Relaxed structures: P63/mmc Tm(0001) on Fm-3m SrS(100)

5 cells of Tm(0001) on 3 of SrS(100), with [1-100] along [001]; the film is strained by +1.9% and −2.0% in the plane and +0.1% along its normal. The learned potential PET-MAD placed the film on the substrate, for up to three pairs of terminations. DFT then relaxed up to 6 Å on each side of the interface, with the rest of the substrate held and the rest of the film rigid, and the same atoms of each slab alone.

The interface (S18Sr18Tm25), relaxed in r2SCAN+rVV10:
61
Lattice="4.2603 4.2603 0 -8.5205 4.2603 0 0 0 43.2" pbc="T T F"
S 0.004 0.003 6.719
S -4.257 4.264 6.719
S 0.004 4.264 6.719
Sr -2.126 2.133 6.765
Sr -6.387 6.393 6.765
Sr -2.126 6.393 6.765
Sr 0.005 0.004 9.707
S -2.127 2.134 9.722
S 2.133 2.134 9.722
Sr -4.255 4.264 9.707
Sr 0.005 4.264 9.707
S -2.127 6.395 9.722
S 0 0 12.729
Sr -2.13 2.13 12.729
Sr 2.13 2.13 12.729
S -4.26 4.26 12.729
S 0 4.26 12.729
Sr -2.13 6.39 12.729
Sr 0 0 15.741
S -2.13 2.13 15.741
S 2.13 2.13 15.741
Sr -4.26 4.26 15.741
Sr 0 4.26 15.741
S -2.13 6.39 15.741
S -8.511 4.268 18.706
Sr -2.133 2.141 18.765
S -4.252 4.262 18.79
S 0.002 4.265 18.79
Sr -6.38 6.399 18.758
Sr -2.117 6.387 18.765
Sr -8.492 4.287 21.605
S -2.064 2.078 21.808
Sr -4.209 4.233 21.833
Sr -0.028 4.305 21.835
S -6.363 6.413 21.801
S -2.177 6.46 21.806
Tm -1.677 1.565 24.505
Tm -6.327 6.447 24.543
Tm -2.695 6.833 24.505
Tm -3.996 3.842 25.457
Tm -0.406 4.517 25.454
Tm 0.595 0.6 27.276
Tm -2 3.03 27.81
Tm 1.511 3.951 27.809
Tm -4.567 5.777 27.8
Tm -1.23 6.516 27.803
Tm -1.375 1.177 30.455
Tm -3.931 3.733 30.455
Tm -0.523 4.585 30.455
Tm -6.487 6.289 30.455
Tm -3.079 7.141 30.455
Tm -1.974 3.127 33.357
Tm 1.434 3.979 33.357
Tm -7.938 4.831 33.357
Tm -4.53 5.683 33.357
Tm -1.122 6.535 33.357
Tm -1.366 1.169 36.141
Tm -3.923 3.726 36.141
Tm -0.514 4.578 36.141
Tm -6.479 6.282 36.141
Tm -3.071 7.134 36.141

The strained slab of P63/mmc Tm(0001) alone (Tm25), relaxed in r2SCAN+rVV10:
25
Lattice="4.2603 4.2603 0 -8.5205 4.2603 0 0 0 25.6" pbc="T T F"
Tm -1.352 1.216 7.344
Tm 2.054 2.068 7.339
Tm -3.909 3.771 7.34
Tm -0.501 4.625 7.344
Tm -3.057 7.181 7.351
Tm -1.958 3.155 10.049
Tm 1.451 4.007 10.049
Tm -4.515 5.71 10.049
Tm 0.598 0.599 10.051
Tm -1.106 6.562 10.052
Tm -1.358 1.199 12.816
Tm 2.05 2.051 12.816
Tm -3.914 3.755 12.816
Tm -0.506 4.607 12.816
Tm -3.062 7.163 12.816
Tm -1.957 3.149 15.717
Tm 1.451 4.001 15.717
Tm -7.921 4.853 15.717
Tm -4.513 5.705 15.717
Tm -1.105 6.557 15.717
Tm -1.349 1.192 18.501
Tm -3.906 3.748 18.501
Tm -0.497 4.6 18.501
Tm -6.462 6.304 18.501
Tm -3.054 7.156 18.501
